Relaxed structures: amorphous SiO2/HfO2 with an oxide layer of 75% Ca and 25% Tm

Each slab has the added oxide between SiO2 below and HfO2 above. Learned potentials melted, quenched and relaxed it. DFT then relaxed only its middle, for up to 12 steps.

A slab (Ca6Hf24O105Si24Tm2), relaxed in r2SCAN:
161
Lattice="10.5 0 0 0 10.5 0 0 0 29" pbc="T T F"
O 2.996 5.014 5.168
O 5.246 6.572 5.509
O 5.366 3.873 5.569
Si 4.455 5.193 5.871
O 0.257 4.085 6.133
O 7.318 8.254 6.104
Si 1.819 4.564 6.236
O 7.016 1.911 6.308
O 10.146 8.079 6.458
Si 5.887 7.631 6.594
O 3.101 0.407 6.689
Si 5.922 2.995 6.829
O 2.465 3.141 6.757
O 4.772 8.794 6.847
O 1.563 6.036 6.899
Si 8.675 8.676 6.941
O 8.685 10.321 6.99
Si 8.118 1.306 7.342
Si 0.922 7.451 7.338
O 2.119 8.527 7.276
Si 3.167 1.871 7.437
Si 3.418 9.474 7.423
O 9.255 2.443 7.453
O 4.248 5.209 7.529
O 4.739 2.2 7.585
Si 10.026 3.853 7.586
O 6.521 4.073 7.92
O 9.201 5.213 7.987
O 6.17 6.789 7.967
Si 5.619 5.339 8.44
O 8.483 7.932 8.367
O 0.644 3.569 8.74
O 7.323 1.287 8.757
O 0.328 7.123 8.832
O 2.486 1.594 8.893
Si 9.276 6.598 8.886
O 3.622 9.763 9.025
Si 2.951 0.407 9.911
O 2.789 4.544 9.936
O 5.199 5.427 9.988
Si 1.341 3.893 10.18
Si 7.077 0.893 10.314
O 8.563 6.465 10.318
O 6.089 10.102 10.534
Si 3.706 5.692 10.628
O 3.012 7.087 10.756
O 1.807 10.196 10.804
O 3.848 1.229 11.003
O 6.55 2.256 11.018
O 0.342 4.916 10.957
O 8.394 0.426 11.137
O 1.653 2.708 11.293
O 8.478 3.976 11.55
Si 8.599 7.404 11.635
O 9.572 8.68 11.575
Si 6.008 9.351 11.977
Si 2.917 2.011 12.074
Si 9.741 4.788 12.143
O 7.16 8.053 12.062
Si 7.264 3.115 12.192
O 3.928 5.384 12.277
Si 9.144 10.085 12.307
O 4.741 8.521 12.426
Si 1.452 10.214 12.392
O 0.008 0.453 12.463
O 9.26 6.302 12.66
O 6.165 4.143 12.816
Tm 3.105 7.479 12.92
O 2.331 0.906 13.122
O 3.751 2.949 13.051
O 1.523 8.826 13.134
O 6.27 10.329 13.219
O 7.884 2.209 13.349
Si 4.633 4.287 13.265
O 10.374 4.185 13.48
O 8.693 9.889 13.842
Ca 10.149 2.041 14.093
Ca 6.555 8.143 14.46
Hf 6.959 1.042 14.811
O 4.369 4.743 14.757
Ca 10.276 5.894 14.921
O 3.492 7.589 15.129
O 8.366 6.968 15.239
O 5.384 1.903 15.293
Ca 3.341 2.518 15.8
O 8.632 1.825 15.864
O 0.876 2.546 15.943
Ca 9.218 9.141 15.948
O 6.812 9.822 16.023
O 0.817 9.682 16.405
Tm 4.398 5.861 16.533
O 1.298 6.637 16.55
O 6.139 7.319 16.565
Hf 2.319 8.459 16.617
O 9.388 4.807 16.855
Hf 7.714 6.109 16.967
Hf 9.902 2.801 17.126
O 6.209 4.694 17.343
O 3.747 10.22 17.376
O 3.458 4.116 17.522
Hf 5.627 9.236 17.54
O 9.264 7.396 17.673
O 4.061 7.681 17.755
Hf 0.366 5.876 18.243
O 5.917 0.698 18.469
O 9.395 1.286 18.454
O 0.644 3.862 18.551
Ca 0.733 10.446 18.646
O 1.702 8.381 18.664
O 2.278 1.721 18.891
O 7.158 9.142 18.891
O 7.363 6.082 19.116
Hf 4.024 0.773 19.188
Hf 2.653 3.771 19.239
Hf 6.196 4.414 19.326
O 2.095 5.798 19.322
Hf 7.757 0.812 19.433
O 7.301 2.731 19.549
Hf 3.224 7.471 19.529
Hf 8.538 7.789 19.514
O 4.513 2.745 19.864
O 4.658 5.809 19.91
O 9.911 6.257 19.948
O 4.316 9.386 19.919
O 9.583 9.505 19.957
O 8.469 7.743 21.548
O 3.205 0.754 21.563
O 8.456 0.754 21.552
O 3.206 4.233 21.561
O 8.457 4.232 21.553
O 3.218 7.743 21.558
O 0.496 7.741 21.749
O 5.745 7.742 21.746
O 0.486 0.745 21.759
O 5.734 0.745 21.758
O 0.486 4.238 21.759
O 5.735 4.238 21.758
Hf 4.618 2.492 22.049
Hf 9.869 2.491 22.042
Hf 4.63 5.991 22.04
Hf 9.882 5.989 22.035
Hf 4.629 9.492 22.042
Hf 9.882 9.492 22.034
Hf 1.959 0.743 23.149
Hf 7.213 0.743 23.141
Hf 1.961 4.238 23.148
Hf 7.213 4.238 23.142
Hf 1.967 7.74 23.142
Hf 7.219 7.741 23.134
O 3.255 2.494 23.53
O 8.506 2.493 23.521
O 3.264 5.99 23.512
O 8.514 5.99 23.504
O 3.263 9.494 23.514
O 8.514 9.494 23.503
O 0.812 2.491 23.572
O 6.064 2.493 23.57
O 0.823 5.994 23.566
O 6.074 5.996 23.562
O 0.822 9.488 23.565
O 6.075 9.489 23.564

A slab (Ca6Hf24O105Si24Tm2), relaxed in r2SCAN:
161
Lattice="10.5 0 0 0 10.5 0 0 0 29" pbc="T T F"
O 10.183 8.895 5.414
O 0.717 1.18 5.637
O 9.416 6.224 5.685
O 10.373 3.712 5.763
O 7.665 4.291 6.034
O 4.187 0.811 6.132
Si 0.645 10.102 6.109
O 5.076 3.48 6.177
Si 9.2 7.764 6.18
O 7.568 8.087 6.233
O 2.51 2.918 6.314
Si 9.216 4.729 6.338
O 2.205 9.547 6.265
Si 0.905 2.618 6.439
O 4.89 8.663 6.587
Si 3.995 2.358 6.706
O 5.842 6.102 6.744
Si 6.223 4.49 6.782
Si 3.746 9.859 6.805
Si 6.169 7.696 7.042
O 10.27 10.38 7.442
O 9.73 7.758 7.714
O 9.373 4.705 7.969
O 0.59 2.769 8.059
O 4.166 2.169 8.326
O 6.368 3.982 8.31
O 3.679 10.112 8.425
Si 9.988 9.17 8.456
O 6.127 0.39 8.607
O 6.428 7.874 8.666
Si 10.389 3.931 8.981
Si 4.596 0.791 9.088
O 0.977 9.071 9.076
O 8.571 9.499 9.133
O 8.222 1.579 9.383
Si 7.482 0.14 9.462
O 0.938 5.052 9.5
Si 5.912 4.238 9.858
O 5.732 5.805 9.986
Si 6.298 7.278 10.181
O 9.755 3.37 10.373
O 2.979 6.412 10.426
O 4.598 3.608 10.521
Si 8.348 2.614 10.603
O 4.413 1.034 10.669
O 7.153 3.656 10.744
Si 1.205 8.855 10.658
Si 1.457 5.893 10.781
O 5.085 8.13 10.875
O 0.675 7.358 11.028
O 7.049 10.316 11.009
O 2.755 8.973 11.123
O 7.525 7.217 11.242
Si 3.636 7.562 11.356
O 0.327 9.999 11.376
O 2.315 2.488 11.521
Si 3.873 2.492 11.466
O 8.432 1.778 11.986
O 1.306 5.184 12.183
Si 7.743 0.356 12.378
Ca 0.513 3.146 12.63
Ca 4.503 10.232 12.57
Si 7.394 6.699 12.843
O 4.556 2.316 12.937
O 3.601 7.286 12.91
O 6.363 5.501 13.027
O 8.871 9.877 13.03
Si 0.011 10.189 12.962
O 8.901 6.324 13.444
O 6.582 0.506 13.477
O 0.287 1.117 13.543
O 6.731 7.92 13.701
O 0.93 9.083 13.736
Ca 1.321 6.8 13.761
Ca 6.559 3.568 13.916
O 9.064 3.644 13.869
O 3.168 0.065 14.351
Si 9.227 5.096 14.557
Ca 4.771 6.954 14.796
Si 2.117 9.453 14.931
Tm 3.425 2.274 14.978
Tm 7.056 9.53 14.96
O 0.246 5.356 15.117
O 4.774 4.053 15.347
O 2.644 7.992 15.312
O 1.556 3.063 15.43
Ca 10.146 1.548 15.64
O 8.114 5.15 15.727
O 5.315 9.049 15.995
O 8.69 10.186 15.989
O 1.203 10.166 16.068
Hf 1.085 4.335 16.903
O 3.787 2.343 17.082
O 9.828 3.279 17.21
O 6.739 3.236 17.419
Hf 4.886 4.123 17.351
O 3.007 5.281 17.476
O 6.595 0.628 17.602
O 10.158 5.731 17.631
O 6.331 5.754 17.565
Hf 8.248 4.658 17.695
O 10.149 0.773 17.814
Hf 5.074 9.718 17.855
Hf 8.399 10.071 17.94
O 3.156 10.441 17.909
Hf 1.196 9.841 18.052
O 6.985 8.667 18.348
O 9.839 8.755 18.453
O 1.499 3.027 18.613
O 1.666 7.978 18.642
O 4.548 7.993 18.734
Hf 3.225 1.759 18.998
Hf 6.622 2.034 19.135
Hf 3.076 6.58 19.082
Hf 10.302 6.947 19.147
Hf 6.365 6.95 19.138
Hf 10.163 2.219 19.154
O 4.826 3.073 19.22
O 8.395 3.272 19.342
O 8.312 6.087 19.439
O 4.96 0.545 19.616
O 8.328 0.7 19.647
O 1.374 0.629 19.654
O 1.339 5.707 19.715
O 4.815 5.687 19.69
O 3.107 1.765 21.278
O 6.606 1.763 21.279
O 10.113 1.768 21.28
O 3.105 7.015 21.277
O 6.61 7.012 21.275
O 10.117 7.017 21.278
O 3.103 4.487 21.475
O 6.606 4.485 21.472
O 10.107 4.488 21.472
O 3.108 9.738 21.478
O 6.607 9.735 21.472
O 10.109 9.738 21.477
Hf 8.356 0.35 21.764
Hf 1.358 0.353 21.765
Hf 4.856 0.351 21.763
Hf 1.356 5.605 21.761
Hf 4.854 5.6 21.757
Hf 8.355 5.6 21.759
Hf 3.103 3.015 22.864
Hf 6.604 3.014 22.863
Hf 10.107 3.017 22.864
Hf 3.107 8.264 22.864
Hf 6.607 8.261 22.861
Hf 10.11 8.266 22.866
O 1.357 1.723 23.237
O 4.855 1.718 23.237
O 8.352 1.718 23.235
O 1.357 6.971 23.237
O 4.858 6.966 23.23
O 8.358 6.968 23.23
O 1.353 4.165 23.29
O 4.855 4.16 23.285
O 8.355 4.161 23.286
O 1.359 9.414 23.294
O 4.859 9.408 23.289
O 8.355 9.41 23.289

A slab (Ca6Hf24O105Si24Tm2), relaxed in r2SCAN:
161
Lattice="10.5 0 0 0 10.5 0 0 0 29" pbc="T T F"
O 1.71 0.561 5.358
O 2.025 3.406 5.485
O 2.77 6.049 5.748
O 9.518 6.581 5.738
O 8.828 3.955 5.796
O 10.242 9.147 5.832
O 4.935 7.755 5.861
O 2.35 8.626 5.866
Si 1.447 2 6.079
O 10.325 1.927 6.202
Si 1.227 9.735 6.201
O 7.623 1.511 6.306
Si 3.375 7.465 6.316
O 7.717 8.217 6.412
Si 2.111 4.739 6.462
Si 9.323 7.994 6.52
Si 8.882 2.516 6.574
Si 9.522 5.212 6.58
Si 6.15 8.318 6.832
O 5.924 9.937 6.925
O 0.576 4.932 6.96
Si 6.875 0.625 7.473
O 2.175 1.933 7.536
O 3.033 4.495 7.757
O 1.116 10.161 7.791
O 8.635 5.38 7.948
O 3.365 7.484 7.941
O 9.944 7.774 8.026
O 8.842 2.826 8.171
O 5.944 7.46 8.212
O 8.086 10.448 8.318
O 5.98 1.523 8.465
Si 1.67 0.915 8.688
Si 8.258 4.146 8.923
Si 4.543 7.228 9.031
O 6.67 3.954 9.146
Si 3.489 4.453 9.285
O 4.239 3.07 9.631
O 4.49 5.701 9.554
Si 10.21 7.891 9.6
Si 5.827 2.656 9.653
O 1.309 7.784 9.787
Si 8.374 10.351 9.958
O 9.631 9.292 10.147
O 1.673 1.069 10.195
O 2.178 4.529 10.215
O 3.968 8.184 10.204
O 8.989 4.23 10.372
O 9.489 6.752 10.456
O 6.962 9.737 10.529
O 8.92 1.082 10.788
Si 2.482 7.939 10.881
O 6.175 2.365 11.172
Si 9.447 5.434 11.39
Si 2.048 5.069 11.748
O 4.595 0.145 11.829
O 2.634 6.598 11.789
O 2.143 9.104 11.9
Si 6.031 9.895 11.854
O 0.445 5.154 12.021
Ca 0.481 0.405 12.098
Ca 8.102 2.347 12.423
Ca 4.182 2.309 12.475
O 5.607 8.484 12.54
O 8.497 5.535 12.644
O 2.96 4.293 12.792
O 6.946 0.228 12.96
O 10.409 2.431 13.05
Hf 3.7 9.283 13.295
O 2.488 0.383 13.689
Ca 7.475 7.303 13.921
Ca 10.074 5.002 14.401
O 9.735 0.423 14.475
Si 6.475 0.11 14.566
Si 10.328 1.936 14.6
Tm 3.594 5.705 14.563
O 3.956 2.11 14.749
O 3.029 7.984 14.671
O 4.992 9.954 14.765
O 6.352 1.691 14.919
O 5.13 4.173 14.924
O 5.542 6.887 14.962
Si 2.707 1.17 15.119
O 7.474 9.457 15.118
O 1.629 5.724 15.181
O 9.866 7.249 15.243
O 1.313 2.001 15.342
O 9.327 2.965 15.342
O 7.96 5.601 15.425
Si 5.268 2.726 15.77
Hf 1.284 7.574 16.001
Hf 6.146 5.404 16.293
Hf 9.08 10.041 16.311
O 2.948 0.265 16.429
Tm 4.647 8.437 16.448
O 0.568 9.464 16.394
O 6.65 3.41 16.743
O 4.307 6.073 16.988
Hf 8.96 6.426 17.005
O 7.566 0.78 17.06
O 4.341 2.648 17.137
O 10.036 1.193 17.255
Hf 8.53 2.705 17.36
O 2.795 8.012 17.46
O 0.377 6.776 17.636
O 8.863 8.442 17.557
Hf 1.329 0.453 17.709
O 9.348 4.514 17.748
O 7.003 6.59 17.652
O 5.859 9.317 18.086
Hf 3.371 6.561 18.807
O 2.838 4.634 18.887
Hf 6.885 0.579 18.964
O 1.952 1.895 19.042
Hf 3.658 2.815 19
O 8.242 2.055 19.248
Hf 6.994 8.003 19.159
Hf 10.404 8.178 19.195
O 0.971 9.789 19.165
Ca 0.451 4.664 19.369
O 5.17 1.59 19.63
O 8.769 6.921 19.637
O 5.15 6.986 19.622
O 8.12 9.687 19.552
O 1.51 6.895 19.722
O 3.377 3.03 21.291
O 6.877 3.037 21.296
O 10.37 3.034 21.285
O 3.385 8.279 21.286
O 6.892 8.285 21.29
O 10.375 8.28 21.281
O 3.384 0.503 21.478
O 6.882 0.507 21.485
O 10.378 0.506 21.475
O 3.382 5.751 21.487
O 6.881 5.758 21.493
O 10.38 5.752 21.483
Hf 1.629 1.619 21.764
Hf 5.132 1.622 21.777
Hf 8.63 1.626 21.77
Hf 1.631 6.865 21.768
Hf 5.132 6.87 21.775
Hf 8.634 6.873 21.772
Hf 3.377 4.28 22.878
Hf 6.879 4.287 22.883
Hf 10.377 4.282 22.875
Hf 3.383 9.533 22.869
Hf 6.887 9.535 22.875
Hf 10.382 9.534 22.865
O 1.622 2.985 23.239
O 8.63 2.992 23.248
O 1.631 8.237 23.234
O 5.137 8.238 23.245
O 8.641 8.242 23.247
O 1.632 0.179 23.289
O 5.132 0.179 23.299
O 8.634 0.185 23.297
O 5.125 2.988 23.252
O 1.629 5.428 23.302
O 5.126 5.431 23.307
O 8.631 5.436 23.303

A slab (Ca6Hf24O105Si24Tm2), relaxed in r2SCAN:
161
Lattice="10.5 0 0 0 10.5 0 0 0 29" pbc="T T F"
O 8.546 9.016 5.356
O 9.991 1.163 5.553
O 8.214 6.169 5.586
O 1.482 3.083 5.981
O 9.409 3.753 5.999
Si 7.879 7.685 6.12
Si 9.007 10.452 6.108
O 6.736 4.058 6.182
O 7.59 0.715 6.324
Si 10.462 2.546 6.342
O 2.165 5.665 6.265
O 6.249 7.796 6.275
Si 8.198 4.75 6.428
O 4.088 3.887 6.602
O 3.49 7.952 6.568
Si 2.477 4.132 6.749
O 5.176 10.099 6.791
Si 4.969 8.501 7.013
Si 5.566 3.624 7.23
Si 2.273 7.023 7.163
O 0.841 7.789 7.212
Si 6.334 0.602 7.343
O 9.816 9.944 7.433
O 5.664 2.043 7.543
O 8.616 7.689 7.557
O 10.492 2.224 7.925
Si 10.016 8.405 7.933
O 8.33 4.993 8.045
O 2.137 4.033 8.334
O 5.89 4.426 8.629
O 4.992 8.235 8.602
O 6.987 0.029 8.708
O 2.608 6.528 8.688
Si 7.31 4.896 9.309
Si 0.203 1.79 9.5
Si 2.375 5.136 9.531
O 10.397 8.401 9.487
O 0.968 0.312 9.604
O 2.594 8.977 9.723
Si 4.172 8.714 9.941
Ca 3.165 1.789 9.986
O 4.827 10.235 10.146
O 9.238 1.553 10.155
O 7.68 3.649 10.244
O 7.371 6.266 10.191
Si 1.063 9.301 10.175
Si 6.482 10.309 10.24
O 1.21 2.682 10.307
O 3.638 4.55 10.352
O 1.186 5.478 10.57
O 7.224 8.934 10.627
O 6.823 1.177 11.04
Si 8.048 2.263 10.965
O 4.415 7.8 11.227
Si 7.584 7.492 11.276
O 3.973 2.454 11.831
O 0.825 9.049 11.75
Si 3.916 4.061 11.936
O 9.085 7.514 11.873
Si 1.112 5.178 12.175
O 8.334 2.631 12.487
O 10.472 4.113 12.516
O 6.58 7.261 12.543
O 2.553 4.655 12.712
O 5.154 4.713 12.653
Si 10.436 7.996 12.69
Si 5.123 8.129 12.724
O 5.422 9.677 12.813
O 0.78 6.594 12.909
Ca 5.138 1.316 13.47
Si 9.548 3.182 13.457
Ca 6.927 5.238 13.796
O 4.272 7.53 13.957
O 10.274 8.654 14.113
O 10.153 1.928 14.249
O 8.771 4.083 14.56
Ca 1.24 0.165 14.726
O 4.199 2.985 14.816
Ca 3.738 5.189 14.844
O 3.61 0.332 14.921
O 7.081 1.31 15.39
O 5.919 5.456 15.668
Tm 4.067 8.885 15.663
Ca 0.372 7.138 15.802
O 6.299 9.197 15.941
Tm 8.825 2.383 16.027
O 1.74 5.358 16.115
O 1.891 8.801 16.134
O 1.633 1.699 16.285
Hf 3.735 1.937 16.319
Si 6.572 0.232 16.444
O 5.171 0.555 17.196
Hf 6.425 4.919 17.438
O 4.743 7.643 17.429
O 5.267 3.311 17.47
O 8.124 3.814 17.462
O 7.638 10.343 17.647
O 9.731 1.616 17.789
O 2.84 3.262 17.811
O 7.575 6.814 17.833
O 2.853 0.101 17.907
O 10.21 8.146 17.969
Hf 6.548 8.484 17.958
Hf 1.62 4.996 18.055
O 2.247 6.968 18.21
Hf 1.583 8.91 18.154
Hf 1.337 1.651 18.26
O 10.204 5.518 18.387
O 0.618 3.365 19.063
O 5.253 5.388 19.07
O 0.501 10.421 19.105
Hf 9.026 0.139 19.21
Hf 9.152 3.582 19.232
Hf 9.077 6.94 19.22
Hf 4.282 3.441 19.326
Hf 3.97 7.031 19.299
Hf 4.268 0.171 19.412
O 5.375 8.89 19.503
O 5.318 1.782 19.669
O 8.109 8.782 19.688
O 2.845 5.176 19.793
O 2.811 8.806 19.829
O 2.766 1.754 19.856
O 8.231 1.839 19.856
O 8.091 5.215 19.86
O 4.007 0.028 21.457
O 9.259 0.03 21.466
O 4.006 3.532 21.459
O 9.256 3.533 21.466
O 4.008 7.03 21.457
O 9.259 7.029 21.464
O 1.48 0.035 21.657
O 6.732 0.037 21.656
O 1.478 3.535 21.654
O 6.731 3.536 21.657
O 1.481 7.034 21.656
O 6.732 7.036 21.658
Hf 2.594 1.786 21.941
Hf 7.846 1.786 21.948
Hf 2.595 5.285 21.942
Hf 2.596 8.784 21.942
Hf 7.847 8.786 21.949
Hf 7.846 5.285 21.95
Hf 0.011 0.034 23.049
Hf 5.258 0.034 23.042
Hf 0.011 3.534 23.048
Hf 5.259 3.534 23.043
Hf 0.011 7.034 23.048
Hf 5.259 7.035 23.044
O 3.964 1.783 23.412
O 9.216 1.786 23.421
O 3.966 5.286 23.413
O 9.216 5.286 23.424
O 3.966 8.782 23.415
O 9.217 8.782 23.423
O 1.157 1.786 23.47
O 6.405 1.785 23.47
O 1.159 5.284 23.468
O 6.406 5.284 23.471
O 1.158 8.786 23.468
O 6.405 8.787 23.47

A slab (Ca6Hf24O105Si24Tm2), relaxed in r2SCAN:
161
Lattice="10.5 0 0 0 10.5 0 0 0 29" pbc="T T F"
O 1.194 2.421 5.277
O 9.444 0.815 5.636
O 3.773 2.955 5.702
O 1.853 4.984 5.659
O 1.628 7.661 5.755
O 5.391 8.342 5.911
O 7.312 9.922 5.935
Si 2.246 3.444 5.994
O 3.962 6.274 5.981
O 5.031 0.62 6.051
Si 0.433 1.247 6.098
O 1.341 10.381 6.055
O 9.752 8.802 6.225
Si 2.404 6.354 6.349
O 6.418 5.698 6.482
Si 0.856 8.887 6.493
Si 5.823 9.786 6.524
Si 8.786 10.09 6.488
Si 4.861 2.137 6.609
O 6.269 3.005 6.621
Si 5.295 6.881 6.624
Si 6.443 4.4 7.474
O 0.125 1.775 7.602
O 2.088 3.343 7.593
O 2.34 6.485 7.979
O 1.108 8.76 8.09
O 8.699 10.322 8.103
O 4.353 1.982 8.16
O 5.27 7.155 8.226
O 5.719 9.681 8.153
O 5.158 4.375 8.469
O 7.704 4.504 8.505
Si 0.986 2.712 8.582
Si 1.553 7.498 8.992
Si 5.941 8.342 9.082
O 0.121 3.906 9.229
Si 4.515 3.147 9.295
O 7.522 8.316 9.412
Si 8.251 9.789 9.559
O 1.707 1.739 9.655
O 0.395 6.591 9.699
O 3.303 3.91 10.061
Si 7.813 4.297 10.136
O 7.997 2.674 10.242
O 2.437 8.034 10.208
O 7.163 0.261 10.274
Si 0.163 5.099 10.284
O 5.373 2.339 10.413
O 5.052 8.524 10.426
O 9.546 9.627 10.493
Si 6.811 1.734 10.831
O 9.141 5.09 10.835
O 3.276 10.421 10.995
Si 2.16 1.1 11.077
Si 3.597 8.8 11.101
O 6.738 4.784 11.197
O 1.282 4.821 11.451
Si 2.744 3.979 11.589
O 0.856 0.544 11.777
O 2.68 2.371 11.981
Si 10.113 10.046 11.952
O 6.787 1.728 12.47
O 3.416 8.134 12.539
O 3.573 4.693 12.722
O 9.038 0.414 12.794
Ca 1.349 7.138 12.797
O 0.016 8.823 12.869
O 8.973 3.13 12.977
Tm 7.949 4.998 13.006
Si 8.251 1.753 13.276
O 6.483 6.619 13.738
Ca 4.255 6.494 13.945
Ca 4.307 2.814 14.067
O 9.028 6.657 14.052
Si 7.622 7.436 14.56
O 7.682 9.012 14.725
O 7.972 1.482 14.844
O 2.28 2.57 14.903
O 2.004 6.609 14.907
Ca 9.895 9.731 14.971
O 7.654 4.221 15.089
O 1.844 9.688 15.288
O 4.618 4.646 15.505
O 4.349 0.989 15.591
Ca 6.364 0.09 15.967
Hf 2.464 1.017 15.97
O 7.495 6.79 16.085
O 10.292 4.039 16.193
Tm 9.567 5.979 16.161
O 10.257 1.127 16.315
Hf 8.757 2.747 16.313
Ca 2.135 4.375 16.255
Hf 6.337 5.115 16.335
Hf 2.116 7.981 16.316
O 4.226 7.88 16.466
O 10.488 7.935 16.57
O 7.14 1.751 17.345
O 7.56 4.22 17.649
O 1.96 2.077 17.747
O 1.879 6.313 17.742
O 6.174 9.109 17.843
Si 5.075 7.868 17.883
O 5.843 6.389 18.007
O 1.595 9.595 18.015
Hf 0.118 0.89 18.253
O 9.247 6.222 18.275
O 9.261 9.848 18.488
O 9.352 2.377 18.596
Hf 10.261 7.971 18.649
O 3.704 4.224 18.904
O 3.854 8.014 19.001
Hf 7.445 2.576 19.117
O 3.777 0.794 19.404
Hf 7.497 6.144 19.392
Hf 2.617 5.823 19.498
Hf 7.426 9.439 19.466
Hf 2.781 2.562 19.56
Hf 2.773 9.661 19.681
O 6.813 0.805 19.936
O 8.68 7.869 19.895
O 1.262 0.826 19.978
O 1.433 4.284 19.957
O 6.765 4.333 19.993
O 1.304 7.761 19.957
O 6.308 7.777 19.986
O 4.746 2.555 21.557
O 9.996 2.557 21.555
O 4.744 6.058 21.555
O 9.995 6.058 21.554
O 4.744 9.556 21.554
O 9.995 9.559 21.553
O 2.024 2.549 21.751
O 7.273 2.551 21.752
O 2.023 6.048 21.751
O 7.274 6.049 21.753
O 2.023 9.55 21.751
O 7.273 9.55 21.75
Hf 0.91 0.8 22.04
Hf 6.16 0.799 22.039
Hf 0.911 4.299 22.039
Hf 6.161 4.301 22.04
Hf 0.911 7.8 22.037
Hf 6.16 7.8 22.039
Hf 3.496 2.549 23.141
Hf 8.747 2.55 23.141
Hf 3.495 6.049 23.14
Hf 8.747 6.05 23.139
Hf 3.496 9.548 23.139
Hf 8.746 9.549 23.14
O 4.792 0.801 23.511
O 10.042 0.804 23.513
O 4.791 4.304 23.512
O 10.042 4.305 23.509
O 4.791 7.804 23.512
O 10.042 7.805 23.51
O 2.351 0.798 23.565
O 7.601 0.799 23.564
O 2.35 4.298 23.566
O 7.601 4.299 23.568
O 2.351 7.798 23.563
O 7.602 7.799 23.565

A slab (Ca6Hf24O105Si24Tm2), relaxed in r2SCAN:
161
Lattice="10.5 0 0 0 10.5 0 0 0 29" pbc="T T F"
O 4.05 3.231 5.421
O 6.595 4.036 5.494
O 1.349 4.02 5.673
O 7.47 6.649 5.684
O 6.12 1.372 5.831
O 5.039 7.69 5.839
O 3.249 5.728 5.904
Si 5.555 2.891 6.006
O 6.96 9.418 6.041
O 9.084 4.483 6.092
Si 2.902 4.169 6.154
Si 7.578 5.099 6.258
Si 6.583 7.89 6.32
O 8.576 0.774 6.512
Si 0.034 3.964 6.658
Si 3.808 7.034 6.668
Si 7.029 0.372 6.767
O 2.605 8.134 6.778
O 0.008 2.388 7.046
O 0.534 10.145 7.01
Si 9.966 0.881 7.322
O 5.448 2.96 7.612
O 2.979 3.756 7.745
Si 1.488 8.949 7.663
O 0.316 5.029 7.849
O 6.995 5.216 7.793
O 6.71 7.757 7.945
O 4.504 6.445 8.042
O 0.514 7.755 8.219
O 6.599 0.377 8.391
Si 6.077 6.374 8.512
Si 4.164 3.02 8.569
O 2.411 9.719 8.749
O 9.461 0.794 8.852
Si 0.559 6.25 8.86
O 3.743 1.508 8.977
Si 7.887 0.603 9.434
Si 2.524 0.635 9.555
O 1.312 1.688 9.574
O 1.879 6.007 9.716
O 9.69 6.194 9.845
O 5.033 3.465 9.991
O 7.485 2.01 10.111
O 6.209 6.515 10.118
O 7.69 4.369 10.448
O 10.26 3.72 10.527
O 7.862 10.024 10.607
Si 6.533 3.23 10.765
Si 9.193 4.907 10.8
Si 0.641 2.382 10.925
O 2.559 8.185 10.953
O 2.859 0.263 11.131
Si 2.399 6.573 11.153
O 3.9 6.029 11.273
O 10.184 1.269 11.528
Ca 8.186 8.003 11.466
Si 5.451 6.214 11.563
O 1.801 2.943 11.899
Si 2.635 9.396 11.998
O 6.411 2.459 12.223
Tm 8.33 1.099 12.335
O 5.94 4.909 12.282
O 9.13 5.47 12.307
O 1.502 6.214 12.406
O 5.914 7.596 12.403
Ca 3.813 2.208 12.514
O 1.243 9.227 12.84
O 3.953 9.268 12.915
O 8.994 9.595 12.929
Ca 0.678 4.326 13.372
Ca 7.605 4.263 13.581
O 9.248 2.655 13.685
Si 4.976 8.232 13.657
Si 10.365 9.488 13.725
O 2.88 1.117 14.106
O 4.162 7.033 14.287
Ca 1.906 7.243 14.385
O 0.28 0.375 14.51
O 5.887 9.019 14.731
O 10.235 8.29 14.785
Si 1.924 0.388 15.12
O 2.57 4.846 15.094
Hf 9.833 2.123 15.514
O 2.255 9.364 15.53
O 6.981 4.756 15.629
O 10.466 4.085 15.672
O 8.017 1.439 15.793
Ca 4.731 5.485 15.81
O 1.434 1.382 16.348
O 7.756 8.07 16.303
Si 6.283 8.695 16.321
O 0.992 6.831 16.474
Hf 1.588 4.951 16.739
Hf 9.746 8.061 16.758
O 5.079 7.782 16.973
Hf 7.929 4.481 17.255
O 6.308 10.037 17.278
Tm 2.692 8.277 17.402
O 9.249 2.765 17.513
O 9.178 10.09 17.518
O 3.987 2.863 17.607
O 3.29 6.072 17.621
O 9.044 6.296 17.636
Hf 7.686 1.087 17.786
O 3.554 10.246 17.852
O 6.773 2.996 17.98
Hf 2.601 1.54 18.079
O 0.754 8.773 18.125
O 1.344 3.589 18.297
O 6.505 5.572 18.362
Hf 4.751 6.479 19.055
Hf 5.15 9.806 19.122
O 0.951 1.174 19.231
Hf 5.151 2.868 19.212
Hf 10.226 10.025 19.247
O 6.237 0.981 19.306
Hf 10.247 2.946 19.269
Hf 7.961 6.696 19.317
O 6.327 7.982 19.38
O 8.941 1.235 19.634
O 3.712 8.195 19.585
O 8.894 4.633 19.657
O 9.027 8.325 19.716
O 3.777 1.372 19.772
O 4.219 4.662 19.761
O 5.038 2.966 21.363
O 10.288 2.968 21.358
O 5.036 6.464 21.357
O 10.286 6.466 21.351
O 5.041 9.97 21.362
O 10.29 9.971 21.356
O 2.505 6.467 21.546
O 7.756 6.466 21.545
O 2.508 2.967 21.557
O 7.757 2.965 21.556
O 2.511 9.969 21.556
O 7.758 9.966 21.553
Hf 3.625 1.219 21.847
Hf 8.874 1.216 21.84
Hf 3.622 4.719 21.841
Hf 8.872 4.716 21.835
Hf 3.622 8.216 21.838
Hf 8.872 8.216 21.833
Hf 1.033 2.967 22.946
Hf 6.286 2.965 22.948
Hf 1.033 6.466 22.938
Hf 6.285 6.464 22.941
Hf 1.036 9.966 22.944
Hf 6.287 9.963 22.947
O 4.988 1.219 23.327
O 10.236 1.219 23.318
O 4.986 4.72 23.318
O 10.235 4.722 23.314
O 4.988 8.215 23.313
O 10.237 8.217 23.308
O 2.179 1.217 23.37
O 7.431 1.213 23.367
O 2.178 4.72 23.364
O 7.43 4.717 23.362
O 2.18 8.214 23.363
O 7.431 8.212 23.363
